Relaxed structures from a DFT study of one CO molecule in amorphous SiO2 with one OH group to six Si (modelled as Si36O75H6)

They can include metastable forms, forms that only their symmetry keeps from distorting, and reference structures, such as a clean host or a free molecule. Many lattices were held, and may come from another functional. Learned potentials proposed many of the starting structures, and made any amorphous part.

A cell of the film with one added CO (1 C, 6 H, 76 O and 36 Si atoms), relaxed in r2SCAN+rVV10:
119
Lattice="12.1212 -0.1404 -0.359 -0.1419 11.7578 -0.3131 -0.3611 -0.3112 11.8695" pbc="T T T"
O 7.892 0.92 -0.168
O 9.303 9.758 -0.238
O 0.388 0.051 -0.006
Si 1.901 0.585 0.191
O 10.451 1.354 0.274
Si 7.568 4.261 0.269
O 1.729 2.089 0.75
O 8.766 3.272 0.709
O 7.88 5.786 0.652
Si 8.957 1.66 0.787
Si 2.185 3.628 0.759
O 2.503 11.341 0.916
O 6.243 3.701 0.99
O 3.465 7.71 1.159
Si 9.786 9.269 1.22
O 11.398 9.286 1.303
O 3.675 3.613 1.361
O 9.389 7.735 1.485
O 1.245 4.605 1.642
Si 8.072 6.878 1.839
Si 5.045 4.184 1.945
O 6.871 7.972 1.9
O 5.028 5.788 1.975
O 8.809 1.126 2.303
O 0.446 7.086 2.261
O 9.14 10.269 2.309
Si 3.978 6.922 2.468
Si 2.117 10.954 2.457
Si 0.225 8.628 2.7
O 1.632 9.422 2.671
Si 1.215 5.76 2.78
O 5.792 10.231 2.758
O 1.043 0.196 3.146
O 2.727 6.195 3.192
Si 6.154 8.705 3.153
Si 9.287 -0.042 3.332
O 8.225 6.19 3.286
O 5.319 3.62 3.422
H 8.317 5.235 3.434
O 3.377 11.136 3.417
O 4.761 7.915 3.467
O 5.532 1.02 3.647
Si 4.961 11.253 3.704
O 11.64 8.528 3.8
O 10.776 0.334 3.852
O 0.304 2.562 4.069
O 0.438 5.187 4.068
C 8.24 3.454 4.167
Si 0.186 0.964 4.259
O 3.24 2.307 4.298
Si 4.865 2.345 4.291
O 7.108 8.704 4.442
O 8.284 -0.189 4.594
O 8.162 2.612 4.922
H 2.817 1.819 5.019
Si 0.242 3.89 4.992
H 8.169 0.564 5.184
O 10.874 3.752 5.3
Si 11.153 8.687 5.323
O 5.117 10.934 5.28
O 9.56 8.971 5.426
O 0.826 0.622 5.713
H 5.975 10.731 5.679
O 5.442 2.53 5.788
Si 8.005 8.658 5.759
O 11.509 7.335 6.139
O 1.355 3.922 6.165
O 7.851 7.191 6.426
O -0.145 10.042 6.355
O 4.652 4.951 6.639
Si 0.349 11.52 6.73
Si 10.398 4.067 6.816
O 8.957 4.8 6.821
O 7.374 9.753 6.815
Si 4.834 3.386 7.01
H 5.277 5.602 6.981
O 3.361 2.762 7.36
O 11.424 0.34 7.526
O 11.531 5.044 7.456
Si 8.474 6.201 7.531
Si 1.932 3.499 7.612
Si 11.354 6.645 7.594
O 10.349 2.723 7.706
O 1.845 -0.206 7.93
O 9.836 6.866 8.135
O 5.868 3.201 8.238
Si 11.525 1.769 8.283
O 0.864 2.523 8.331
Si 7.173 9.817 8.429
O 2.247 4.71 8.648
O 7.31 5.949 8.609
O 5.832 9.043 8.936
O 3.53 10.249 8.914
O 7.027 11.369 8.931
O 0.319 7.336 8.991
O 8.461 9.078 9.082
Si 2.087 10.935 9.054
H 7.364 5.257 9.288
O 0.919 9.863 9.361
Si 5.628 3.111 9.823
O 9.871 11.082 9.792
O 11.332 1.576 9.873
Si 4.66 9.639 9.895
Si 2.847 4.663 10.149
Si 0.344 8.543 10.068
O 10.935 8.656 10.148
O 5.588 1.557 10.247
O 4.267 3.878 10.209
Si 9.58 9.531 10.15
O 6.91 3.856 10.532
O 2.269 0.244 10.603
Si 6.445 0.229 10.58
O 3.06 6.157 10.687
O 5.303 10.829 10.803
Si 10.892 0.41 10.903
O 3.985 8.555 10.858
O 1.817 3.876 11.113
O 1.353 8.117 11.258
Si 2.869 7.558 11.452

A cell of the film with one added CO (1 C, 6 H, 76 O and 36 Si atoms), relaxed in r2SCAN+rVV10:
119
Lattice="12.1212 -0.1404 -0.359 -0.1419 11.7578 -0.3131 -0.3611 -0.3112 11.8695" pbc="T T T"
O 7.882 0.959 -0.216
O 9.253 9.527 -0.228
O 0.414 0.039 0.039
Si 1.923 0.598 0.189
Si 7.6 4.302 0.228
O 10.442 1.316 0.312
O 8.794 3.295 0.633
O 7.93 5.835 0.586
O 1.757 2.113 0.714
Si 8.94 1.685 0.768
Si 2.209 3.652 0.788
O 6.271 3.742 0.941
O 2.549 11.374 0.917
O 3.431 7.653 1.151
Si 9.766 9.204 1.268
O 11.383 9.228 1.278
O 3.706 3.618 1.369
O 1.265 4.582 1.716
O 9.382 7.704 1.732
Si 5.092 4.186 1.935
Si 8.032 6.828 1.864
O 6.85 7.95 1.879
O 5.041 5.791 1.984
O 8.752 1.161 2.279
O 0.463 7.068 2.313
O 9.144 10.313 2.253
Si 2.141 10.96 2.444
Si 3.979 6.909 2.473
O 1.647 9.425 2.613
Si 0.244 8.627 2.684
Si 1.236 5.748 2.841
O 5.816 10.237 2.765
O 1.06 0.188 3.142
O 8.037 5.846 3.148
Si 6.154 8.704 3.13
O 2.749 6.194 3.237
Si 9.27 -0.001 3.292
O 5.395 3.606 3.394
O 3.393 11.127 3.421
O 4.754 7.933 3.452
O 5.567 1.007 3.687
Si 4.976 11.248 3.718
O 10.77 0.367 3.792
O 11.671 8.599 3.785
O 0.349 2.556 4.058
O 0.481 5.182 4.145
H 7.897 6.132 4.059
Si 0.186 0.961 4.238
O 3.307 2.346 4.306
Si 4.935 2.364 4.293
O 7.145 8.637 4.401
O 8.285 -0.17 4.556
H 2.869 1.85 5.011
Si 0.249 3.854 5.015
H 8.219 0.528 5.231
O 10.869 3.697 5.295
Si 11.171 8.706 5.304
O 5.124 10.888 5.289
O 9.574 8.986 5.405
O 0.801 0.605 5.703
Si 8.03 8.627 5.735
H 5.99 10.71 5.683
O 5.498 2.575 5.801
O 11.534 7.33 6.072
O 1.328 3.831 6.223
O 4.513 4.936 6.334
O 7.935 7.107 6.299
O -0.144 10.036 6.388
Si 0.354 11.517 6.732
Si 10.437 4.053 6.81
O 7.361 9.657 6.823
C 7.985 1.463 6.904
Si 4.777 3.458 6.942
O 8.977 4.743 6.86
H 4.436 5.708 6.904
O 3.378 2.71 7.362
O 11.572 5.059 7.402
O 11.443 0.341 7.543
Si 8.509 6.179 7.499
Si 11.389 6.655 7.535
O 10.455 2.748 7.75
Si 1.953 3.437 7.654
O 1.86 -0.217 7.917
O 7.881 1.861 7.957
O 9.871 6.879 8.065
O 5.756 3.506 8.219
Si 11.57 1.746 8.34
Si 7.176 9.744 8.445
O 0.934 2.475 8.456
O 7.361 6.04 8.604
O 2.315 4.677 8.651
O 0.355 7.359 8.926
O 3.486 10.176 8.922
O 7.064 11.3 8.921
O 5.818 9.02 8.971
O 8.471 9.011 9.079
Si 2.07 10.922 9.051
H 7.356 5.336 9.273
O 0.864 9.893 9.365
Si 5.629 3.187 9.787
O 11.302 1.506 9.907
Si 4.651 9.654 9.915
O 9.857 10.987 9.902
Si 0.35 8.531 10.043
O 5.677 1.595 10.051
Si 2.87 4.676 10.177
O 10.942 8.576 10.155
Si 9.568 9.421 10.189
O 4.248 3.833 10.31
Si 6.465 0.259 10.509
O 6.917 3.915 10.491
O 2.273 0.238 10.591
O 3.133 6.198 10.616
O 5.269 10.911 10.742
O 4.021 8.601 10.944
Si 10.884 0.349 10.957
O 1.803 3.983 11.17
O 1.382 8.109 11.212
Si 2.896 7.561 11.445

A cell of the film with one added CO (1 C, 6 H, 76 O and 36 Si atoms), relaxed in r2SCAN+rVV10:
119
Lattice="12.1212 -0.1404 -0.359 -0.1419 11.7578 -0.3131 -0.3611 -0.3112 11.8695" pbc="T T T"
O 9.262 9.614 -0.181
O 7.916 0.915 -0.148
O 0.407 0.046 0.043
Si 1.918 0.592 0.216
O 10.469 1.369 0.313
Si 7.598 4.322 0.253
O 8.785 3.305 0.648
O 7.935 5.853 0.612
Si 8.968 1.701 0.796
O 1.76 2.1 0.766
Si 2.21 3.642 0.787
O 2.53 11.351 0.938
O 6.272 3.769 0.976
O 3.428 7.699 1.197
Si 9.761 9.252 1.311
O 11.377 9.271 1.333
O 3.71 3.634 1.359
O 1.275 4.606 1.691
O 9.375 7.743 1.738
Si 8.035 6.853 1.885
O 6.843 7.965 1.91
Si 5.079 4.213 1.951
O 5.025 5.817 2.002
O 8.816 1.2 2.321
O 0.455 7.085 2.294
O 9.134 10.339 2.32
Si 3.969 6.934 2.507
Si 2.133 10.957 2.473
Si 0.232 8.631 2.716
O 1.636 9.427 2.671
Si 1.226 5.764 2.824
O 5.813 10.254 2.781
O 1.057 0.193 3.165
O 8.059 5.877 3.173
Si 6.148 8.724 3.159
Si 9.29 0.033 3.346
O 2.731 6.209 3.253
O 5.359 3.639 3.416
O 3.391 11.131 3.439
O 4.754 7.946 3.491
O 5.55 1.034 3.669
Si 4.973 11.276 3.724
O 11.657 8.55 3.82
O 10.791 0.364 3.868
O 0.35 2.568 4.067
O 0.445 5.195 4.112
H 7.954 6.174 4.085
Si 0.206 0.975 4.272
O 3.29 2.342 4.325
Si 4.917 2.381 4.302
O 7.146 8.676 4.426
O 8.282 -0.098 4.602
Si 0.244 3.878 5.006
H 2.868 1.879 5.062
H 8.218 0.617 5.248
O 10.868 3.708 5.293
Si 11.164 8.725 5.335
O 5.129 10.936 5.298
O 9.572 9.039 5.432
O 0.846 0.638 5.731
H 6.004 10.842 5.697
O 5.502 2.586 5.796
Si 8.032 8.656 5.758
O 11.483 7.366 6.147
O 1.334 3.897 6.204
O 7.959 7.115 6.281
O -0.116 10.058 6.371
O 4.664 5.006 6.615
Si 0.385 11.532 6.747
Si 10.43 4.053 6.807
O 8.962 4.732 6.849
O 7.364 9.655 6.87
O 7.993 1.37 7
Si 4.849 3.442 6.995
H 5.249 5.653 7.03
O 3.389 2.789 7.337
O 11.548 5.067 7.413
Si 8.485 6.163 7.483
O 11.465 0.344 7.556
Si 1.957 3.498 7.636
Si 11.347 6.656 7.591
O 10.461 2.747 7.746
O 1.881 -0.217 7.945
C 8.063 1.711 8.085
O 9.82 6.839 8.13
Si 11.596 1.761 8.333
O 5.85 3.284 8.251
O 0.947 2.495 8.406
O 7.255 5.996 8.502
Si 7.169 9.746 8.487
O 2.269 4.716 8.668
O 0.306 7.346 8.994
O 5.824 8.999 9.012
O 3.522 10.211 8.96
O 7.026 11.3 8.972
O 8.47 9.032 9.131
Si 2.09 10.924 9.08
H 7.277 5.352 9.231
O 0.9 9.873 9.382
Si 5.641 3.141 9.837
O 11.346 1.533 9.906
O 9.849 11.038 9.904
Si 4.659 9.637 9.956
Si 0.342 8.54 10.085
O 5.651 1.574 10.224
O 4.255 3.851 10.245
Si 2.854 4.667 10.177
O 10.939 8.629 10.195
Si 9.568 9.476 10.227
O 6.902 3.934 10.52
O 2.273 0.241 10.621
Si 6.466 0.231 10.603
O 3.092 6.165 10.703
O 5.294 10.857 10.829
O 3.998 8.57 10.946
Si 10.897 0.388 10.957
O 1.807 3.909 11.146
O 1.361 8.108 11.26
Si 2.873 7.554 11.486

A cell of the film with one added CO (1 C, 6 H, 76 O and 36 Si atoms), relaxed in r2SCAN+rVV10:
119
Lattice="12.1212 -0.1404 -0.359 -0.1419 11.7578 -0.3131 -0.3611 -0.3112 11.8695" pbc="T T T"
O 9.282 9.657 -0.211
O 7.929 0.831 -0.117
Si 1.927 0.573 0.146
O 10.484 1.449 0.163
Si 7.513 4.319 0.329
O 8.74 3.298 0.553
Si 8.996 1.708 0.725
O 1.822 2.077 0.72
Si 2.178 3.644 0.699
O 7.905 5.837 0.673
O 2.509 11.299 0.858
O 3.454 7.665 1.149
O 3.705 3.742 1.185
O 6.305 3.713 1.196
Si 9.755 9.287 1.288
O 11.371 9.289 1.319
O 1.257 4.578 1.642
O 9.355 7.778 1.701
Si 8.035 6.872 1.91
O 6.827 7.965 1.913
Si 5.005 4.208 1.991
O 5.045 5.81 2.081
O 0.447 7.076 2.189
O 8.947 1.255 2.268
O 9.136 10.376 2.303
Si 2.113 10.931 2.399
Si 3.964 6.94 2.494
O 1.623 9.406 2.645
Si 1.209 5.761 2.746
Si 0.218 8.604 2.672
O 5.829 10.27 2.781
O 1.052 0.189 3.079
O 8.101 5.938 3.226
O 2.704 6.215 3.204
Si 6.137 8.731 3.156
Si 9.328 0.081 3.322
O 3.383 11.124 3.347
O 5.047 3.59 3.458
O 4.721 7.984 3.471
Si 4.936 11.24 3.723
O 5.592 1.01 3.775
O 11.645 8.445 3.777
O 10.83 0.299 3.889
O 0.343 2.541 4.032
O 0.421 5.193 4.023
H 8.019 6.252 4.135
Si 0.236 0.946 4.232
H 7.519 0.712 4.43
Si 4.837 2.318 4.397
O 7.139 8.693 4.418
O 3.239 2.087 4.501
O 8.288 0.135 4.559
Si 0.229 3.884 4.926
H 2.872 1.556 5.223
O 10.843 3.758 5.177
Si 11.167 8.663 5.294
O 5.034 10.855 5.292
O 9.585 9.046 5.392
O 0.931 0.566 5.658
Si 8.047 8.659 5.737
H 5.887 10.756 5.737
O 5.529 2.63 5.819
O 1.326 3.933 6.117
O 11.424 7.307 6.135
O 7.987 7.106 6.23
O -0.041 9.969 6.286
Si 10.394 4.003 6.702
Si 0.448 11.446 6.665
O 8.928 4.692 6.775
O 4.83 5.048 6.802
O 7.378 9.654 6.846
Si 4.909 3.453 7.059
O 3.405 2.861 7.304
H 5.486 5.598 7.261
O 11.492 4.994 7.39
Si 8.465 6.119 7.427
O 11.517 0.242 7.463
O 10.457 2.615 7.515
Si 1.942 3.518 7.546
Si 11.305 6.586 7.578
O 1.794 11.466 7.564
O 9.78 6.768 8.132
Si 11.61 1.691 8.172
O 0.951 2.451 8.253
O 5.873 3.144 8.319
O 7.183 5.962 8.394
Si 7.191 9.759 8.464
O 2.171 4.734 8.602
O 3.556 10.173 8.935
O 0.268 7.288 8.97
O 5.859 8.977 8.974
Si 2.116 10.872 9.028
O 7.025 11.312 8.956
O 8.487 9.03 9.104
H 7.205 5.405 9.19
O 0.929 9.814 9.325
O 8.556 2.23 9.502
C 8.939 3.302 9.499
O 11.383 1.514 9.758
O 9.864 11.037 9.829
Si 5.534 3.075 9.888
Si 4.687 9.584 9.925
Si 0.346 8.498 10.042
Si 2.749 4.626 10.108
O 4.083 3.708 10.155
O 10.955 8.629 10.169
Si 9.588 9.485 10.192
O 5.629 1.534 10.347
O 2.28 0.209 10.551
Si 6.475 0.184 10.623
O 6.646 4.006 10.645
O 3.082 6.091 10.677
Si 10.911 0.409 10.842
O 5.317 10.784 10.828
O 4.019 8.489 10.879
O 1.663 3.9 11.06
O 1.374 8.061 11.21
Si 2.882 7.497 11.437
O 0.042 -0.24 11.837

A cell of the film with one added CO (1 C, 6 H, 76 O and 36 Si atoms), relaxed in r2SCAN+rVV10:
119
Lattice="11.6697 0.0801 -0.1627 0.0801 11.7104 -0.3259 -0.1618 -0.3244 12.2447" pbc="T T T"
O 9.521 11.697 -0.389
O 7.989 6.936 -0.226
O 1.974 2.786 -0.016
Si 1.947 4.383 0.183
O 1.605 8.598 0.187
Si 1.703 1.228 0.265
O 0.131 0.977 0.368
Si 5.372 2.568 0.481
O 9.635 2.559 0.47
O 4.874 1.04 0.742
O 6.972 2.648 0.666
Si 10.299 1.084 0.771
Si 8.293 7.083 1.349
O 2.416 0.732 1.633
O 4.645 3.517 1.555
O 2.25 4.704 1.738
O 9.71 6.333 1.667
Si 1.302 8.626 1.783
O 4.355 10.61 1.856
Si 3.981 0.46 1.981
O 8.462 8.592 1.957
O 7.035 6.389 2.126
O 0.337 9.889 2.087
O 0.567 7.218 2.151
O 10.301 0.835 2.363
Si 3.688 4.476 2.438
O 4.428 5.882 2.567
O 2.679 8.741 2.635
Si 10.906 6.743 2.71
O 5.3 8.323 2.666
Si 5.695 6.782 2.949
Si 4.131 9.4 2.909
H 0.447 10.449 2.868
O 4.325 1.237 3.335
O 11.242 5.412 3.545
Si 9.004 8.818 3.486
O 10.335 7.914 3.68
O 3.408 3.731 3.835
Si 10.712 1.288 3.855
O 11.077 2.859 3.881
O 9.289 10.347 3.871
Si 3.844 2.301 4.439
O 4.236 9.948 4.437
O 0.385 0.37 4.47
O 5.97 6.54 4.528
O 7.904 8.288 4.528
Si 10.725 4.281 4.553
O 7.053 -0.043 4.905
O 9.52 1.038 4.92
O 9.128 4.374 4.895
Si 8.685 11.437 4.919
C 1.827 7.045 5.068
O 2.583 1.708 5.239
O 2.949 6.892 5.165
O 5.144 2.523 5.345
Si 7.017 7.347 5.462
H 6.354 0.11 5.554
Si 1.456 0.646 5.675
O 2.238 10.955 5.767
Si 3.776 10.431 5.907
O 11.498 4.46 5.97
Si 8.332 4.724 6.274
O 7.897 6.271 6.269
O 7.084 3.758 6.539
O 6.277 8.306 6.497
O 8.883 10.995 6.474
Si 5.549 3.306 6.684
O 4.617 -0.023 6.755
O 4.558 4.58 6.84
O 0.676 1.306 6.909
O 3.939 9.258 7.012
O 9.36 4.578 7.525
Si 10.984 4.603 7.502
Si 5.163 8.382 7.649
O 11.095 10.287 7.712
Si 9.79 11.248 7.787
O 5.391 2.238 7.895
O 2.37 5.728 7.931
O 1.086 8.12 7.915
Si 3.968 5.478 8.047
O 10.148 1.103 8.118
O 4.648 6.927 8.08
Si 4.771 0.78 8.186
O 11.48 5.965 8.179
Si -0.055 1.687 8.29
O 11.524 3.352 8.351
Si 1.215 6.644 8.591
Si 0.64 9.49 8.665
O 1.916 10.482 8.698
O 3.33 0.908 8.919
O 5.871 9.057 8.924
H 8.171 5.64 9.047
O 5.752 -0.038 9.156
O 9.024 10.964 9.172
O 4.284 4.594 9.349
O 0.788 1.131 9.538
O 7.335 5.782 9.516
Si 2.103 0.206 9.697
Si 5.799 10.382 9.832
O 1.455 6.876 10.179
O 0.21 9.166 10.2
O 4.424 10.216 10.645
O 7.977 1.397 10.744
O 7.071 10.605 10.81
Si 8.308 -0.205 10.88
Si 4.422 4.339 10.916
Si 7.236 5.423 11.085
Si 0.564 7.874 11.13
O 4.781 2.771 11.243
O 2.256 0.091 11.304
H 4.147 10.902 11.265
O 8.078 4.042 11.367
O 10.827 7.278 11.392
O 5.665 5.224 11.473
O 3 4.718 11.588
H 10.926 6.382 11.753
Si 8.08 2.528 11.915
H 11.266 4.069 11.871
O 0.323 4.628 11.995

A cell of the film with one added CO (1 C, 6 H, 76 O and 36 Si atoms), relaxed in r2SCAN+rVV10:
119
Lattice="11.6697 0.0801 -0.1627 0.0801 11.7104 -0.3259 -0.1618 -0.3244 12.2447" pbc="T T T"
O 9.532 11.658 -0.368
O 7.947 6.909 -0.164
O 1.941 2.816 -0.065
O 1.594 8.536 0.141
Si 1.917 4.406 0.179
Si 1.659 1.269 0.266
O 0.088 1.024 0.35
Si 5.304 2.547 0.474
O 9.544 2.51 0.57
O 4.802 1.016 0.742
O 6.898 2.606 0.669
Si 10.275 1.065 0.799
Si 8.255 7.058 1.409
O 4.571 3.499 1.543
O 2.346 0.817 1.666
O 2.194 4.71 1.74
O 9.661 6.291 1.725
Si 1.271 8.585 1.735
O 4.224 10.605 1.838
Si 3.898 0.467 1.99
O 8.459 8.572 1.999
O 0.322 9.869 2.001
O 0.515 7.188 2.093
O 6.994 6.386 2.199
O 10.328 0.758 2.38
Si 3.632 4.464 2.44
O 4.385 5.863 2.588
O 5.24 8.329 2.609
O 2.621 8.686 2.631
Si 10.894 6.712 2.714
H 0.404 10.408 2.8
Si 4.056 9.386 2.888
Si 5.628 6.8 2.963
O 4.306 1.217 3.34
Si 9.02 8.791 3.522
O 11.286 5.412 3.568
O 10.365 7.901 3.693
O 11.088 2.836 3.825
O 3.367 3.707 3.833
Si 10.732 1.263 3.853
O 9.304 10.314 3.928
Si 3.834 2.288 4.442
O 4.188 9.931 4.416
O 0.4 0.353 4.491
Si 10.757 4.246 4.532
O 5.844 6.639 4.563
O 7.928 8.223 4.552
O 7.073 -0.069 4.938
O 9.535 1.034 4.918
O 9.161 4.362 4.871
Si 8.709 11.436 4.948
O 2.598 1.685 5.27
O 5.148 2.517 5.325
Si 6.991 7.325 5.475
H 6.372 0.093 5.582
Si 1.459 0.635 5.701
O 2.23 10.942 5.813
O 11.548 4.366 5.945
Si 3.765 10.404 5.903
O 7.811 6.175 6.236
Si 8.356 4.663 6.259
O 7.142 3.651 6.515
O 8.928 11.041 6.511
O 6.362 8.313 6.565
Si 5.59 3.267 6.671
O 4.619 -0.06 6.756
O 4.631 4.562 6.847
O 0.672 1.323 6.914
O 3.958 9.205 6.976
O 9.415 4.552 7.478
Si 11.03 4.582 7.465
O 9.55 8.226 7.541
Si 5.182 8.368 7.656
O 11.204 10.424 7.709
O 2.422 5.765 7.847
Si 9.85 11.314 7.809
O 5.411 2.204 7.879
O 1.099 8.157 7.853
Si 4.005 5.463 8.034
O 11.526 5.975 8.08
O 4.71 6.899 8.072
Si 4.802 0.747 8.183
O 10.166 1.179 8.166
Si -0.012 1.712 8.315
C 8.977 7.741 8.39
Si 1.252 6.67 8.5
O -0.073 3.305 8.551
Si 0.689 9.518 8.645
O 2.001 10.453 8.755
O 3.389 0.883 8.962
O 5.825 9.035 8.967
O 5.823 -0.072 9.113
O 9.098 10.969 9.189
H 7.874 6.472 9.286
O 4.259 4.59 9.356
O 0.846 1.121 9.532
O 7.271 5.769 9.588
Si 2.155 0.192 9.74
Si 5.829 10.388 9.834
O 1.465 6.871 10.098
O 0.195 9.137 10.149
O 4.47 10.342 10.685
O 7.98 1.371 10.774
O 7.122 10.559 10.787
Si 8.345 -0.222 10.891
Si 4.391 4.315 10.923
Si 7.195 5.392 11.145
Si 0.561 7.84 11.07
O 4.717 2.734 11.23
H -0.117 4.277 11.238
O 2.234 0.095 11.35
O 10.808 7.255 11.305
O 8.03 4.009 11.412
H 4.362 11.009 11.379
O 5.63 5.156 11.539
O 2.987 4.729 11.599
H 10.879 6.423 11.8
Si 8.035 2.496 11.959
O 0.306 4.683 12.007

A cell of the film with one added CO (1 C, 6 H, 76 O and 36 Si atoms), relaxed in r2SCAN+rVV10:
119
Lattice="11.6697 0.0801 -0.1627 0.0801 11.7104 -0.3259 -0.1618 -0.3244 12.2447" pbc="T T T"
O 9.592 11.686 -0.393
O 8.066 6.902 -0.199
Si 2.018 4.405 0.136
O 1.674 8.544 0.137
Si 1.728 1.274 0.245
O 0.156 1.055 0.369
Si 5.37 2.573 0.384
O 9.612 2.542 0.513
O 6.968 2.633 0.547
O 4.873 1.045 0.676
Si 10.328 1.096 0.783
Si 8.35 7.071 1.376
O 4.652 3.533 1.453
O 2.438 0.828 1.635
O 2.287 4.716 1.698
O 9.749 6.307 1.736
Si 1.351 8.606 1.729
O 4.335 10.637 1.811
Si 3.996 0.496 1.947
O 8.541 8.589 1.957
O 0.388 9.882 1.982
O 0.613 7.202 2.11
O 7.073 6.418 2.15
O 10.351 0.811 2.369
Si 3.736 4.49 2.385
O 4.474 5.897 2.531
O 5.326 8.359 2.62
O 2.707 8.734 2.613
Si 10.977 6.748 2.725
H 0.458 10.429 2.777
Si 5.717 6.821 2.936
Si 4.145 9.426 2.872
C 7.683 2.83 3.211
O 4.418 1.264 3.285
O 6.864 3.604 3.364
Si 9.084 8.819 3.484
O 11.348 5.462 3.617
O 10.45 7.964 3.668
O 3.496 3.741 3.786
Si 10.743 1.304 3.852
O 11.083 2.883 3.856
O 9.312 10.354 3.876
Si 3.91 2.309 4.399
O 4.259 9.991 4.394
O 0.42 0.397 4.47
O 5.944 6.631 4.532
O 8.014 8.219 4.52
Si 10.795 4.297 4.569
O 7.098 0.011 4.928
O 9.577 1.039 4.943
O 9.206 4.457 4.922
Si 8.727 11.449 4.928
O 2.632 1.715 5.168
O 5.179 2.494 5.351
Si 7.048 7.369 5.459
H 6.391 0.075 5.585
Si 1.503 0.681 5.654
O 2.277 10.991 5.766
Si 3.811 10.454 5.877
O 11.563 4.389 5.996
Si 8.373 4.739 6.294
O 7.841 6.252 6.302
O 7.17 3.703 6.522
O 6.372 8.399 6.476
O 8.925 10.983 6.476
O 4.663 -0.014 6.743
Si 5.618 3.293 6.667
O 4.66 4.593 6.792
O 0.755 1.379 6.892
O 3.985 9.259 6.956
O 9.413 4.619 7.54
Si 11.037 4.591 7.514
Si 5.227 8.421 7.605
O 11.177 10.299 7.664
O 2.458 5.766 7.82
O 1.138 8.128 7.841
Si 9.863 11.243 7.766
O 5.427 2.253 7.896
Si 4.051 5.506 7.976
O 4.752 6.943 7.994
O 10.215 1.099 8.083
Si 4.829 0.784 8.178
O 11.569 5.955 8.155
Si 0.008 1.689 8.282
O 11.548 3.351 8.408
Si 1.302 6.657 8.511
Si 0.704 9.483 8.624
O 1.99 10.459 8.699
O 3.405 0.881 8.944
O 5.882 9.076 8.915
H 8.26 5.713 9.045
O 5.856 -0.026 9.109
O 9.133 10.94 9.165
O 4.333 4.649 9.3
O 0.856 1.11 9.512
O 7.423 5.832 9.516
Si 2.167 0.181 9.709
Si 5.875 10.413 9.806
O 1.555 6.878 10.099
O 0.256 9.127 10.147
O 4.507 10.33 10.644
O 8.086 1.385 10.694
O 7.155 10.605 10.776
Si 8.404 -0.217 10.86
Si 4.484 4.36 10.858
O 4.797 2.773 11.143
Si 7.317 5.42 11.072
Si 0.638 7.837 11.07
H -0.037 4.223 11.223
O 2.257 0.074 11.319
O 8.147 4.028 11.314
O 10.902 7.229 11.321
H 4.372 10.997 11.331
O 5.742 5.208 11.435
O 3.084 4.749 11.562
H 10.999 6.383 11.789
Si 8.126 2.516 11.867
O 0.399 4.664 11.964
O 1.882 2.489 12.135

A cell of the film with one added CO (1 C, 6 H, 76 O and 36 Si atoms), relaxed in r2SCAN+rVV10:
119
Lattice="11.6697 0.0801 -0.1627 0.0801 11.7104 -0.3259 -0.1618 -0.3244 12.2447" pbc="T T T"
O 9.503 11.623 -0.375
H 10.876 6.838 -0.302
O 2.002 2.749 -0.079
O 8.069 6.846 -0.129
Si 2.053 4.365 -0.049
Si 1.698 1.198 0.245
O 1.524 8.622 0.238
O 0.134 0.889 0.385
Si 5.437 2.536 0.406
O 9.638 2.473 0.425
O 7.028 2.616 0.622
O 4.913 1.027 0.707
Si 10.289 1.023 0.775
O 4.712 3.539 1.433
Si 8.315 7.026 1.445
O 2.391 4.819 1.47
O 2.455 0.668 1.57
O 11.483 3.978 1.591
O 9.735 6.309 1.813
Si 1.295 8.605 1.848
O 4.398 10.578 1.828
Si 4.016 0.428 1.932
O 8.466 8.552 2.007
C 0.519 3.127 2.2
O 7.051 6.352 2.217
O 0.589 7.18 2.23
O 0.34 9.868 2.179
Si 3.729 4.481 2.3
O 10.257 0.874 2.391
O 4.462 5.863 2.598
O 2.71 8.702 2.625
O 5.327 8.318 2.727
Si 10.932 6.757 2.833
Si 4.143 9.397 2.904
Si 5.705 6.771 3.01
H 0.395 10.386 2.993
O 4.316 1.209 3.296
Si 9.009 8.803 3.526
O 3.333 3.686 3.642
O 10.406 8.009 3.722
O 11.229 5.505 3.801
Si 10.561 1.321 3.915
O 9.187 10.347 3.882
O 10.796 2.914 4.058
Si 3.797 2.309 4.344
O 4.169 9.987 4.416
O 0.261 0.464 4.543
O 5.938 6.549 4.6
O 7.982 8.168 4.581
O 6.996 11.589 4.637
Si 10.589 4.36 4.726
O 9.351 1.014 4.943
O 9.006 4.59 5.042
Si 8.555 11.395 4.95
O 2.537 1.751 5.179
O 5.093 2.582 5.254
Si 6.963 7.394 5.526
H 6.217 -0.017 5.624
Si 1.395 0.734 5.683
O 2.163 11.022 5.745
Si 3.686 10.46 5.878
O 11.377 4.424 6.137
Si 8.196 4.829 6.433
O 6.201 8.495 6.397
O 7.699 6.356 6.51
O 8.791 10.911 6.489
Si 5.445 3.323 6.63
O 6.982 3.801 6.609
O 4.56 -0.028 6.746
O 4.42 4.581 6.737
O 0.69 1.413 6.957
O 3.823 9.274 6.976
Si 5.104 8.456 7.576
Si 10.866 4.579 7.66
O 9.242 4.663 7.675
O 11.046 10.204 7.671
O 5.264 2.247 7.83
Si 9.74 11.166 7.771
O 4.666 6.952 7.919
O 10.097 1.018 8.045
Si 4.007 5.497 8.002
O 1.056 8.063 7.958
O 2.401 5.709 8.096
Si 4.676 0.792 8.171
Si 11.53 1.739 8.154
O 11.472 5.902 8.326
O 11.343 3.295 8.487
Si 1.199 6.613 8.666
Si 0.591 9.453 8.659
O 1.861 10.45 8.674
O 3.218 0.914 8.872
O 5.809 9.101 8.863
H 8.243 5.659 9.069
O 5.638 0.005 9.186
O 4.579 4.63 9.229
O 9.032 10.88 9.184
O 0.677 1.058 9.562
O 7.452 5.888 9.578
Si 2.025 0.181 9.669
Si 5.731 10.394 9.825
O 0.159 9.169 10.205
O 1.365 6.869 10.27
Si 8.382 11.444 10.553
O 8.001 1.334 10.694
O 4.38 10.14 10.65
Si 4.596 4.274 10.786
O 7.028 10.587 10.776
H 0.659 5.326 10.96
O 4.915 2.701 11.13
Si 7.335 5.393 11.104
H 3.919 10.831 11.141
Si 0.476 7.917 11.19
O 2.236 0.049 11.268
O 8.143 3.984 11.284
O 3.115 4.605 11.307
O 10.728 7.338 11.434
O 5.762 5.165 11.475
O 0.505 4.655 11.646
Si 8.125 2.478 11.852
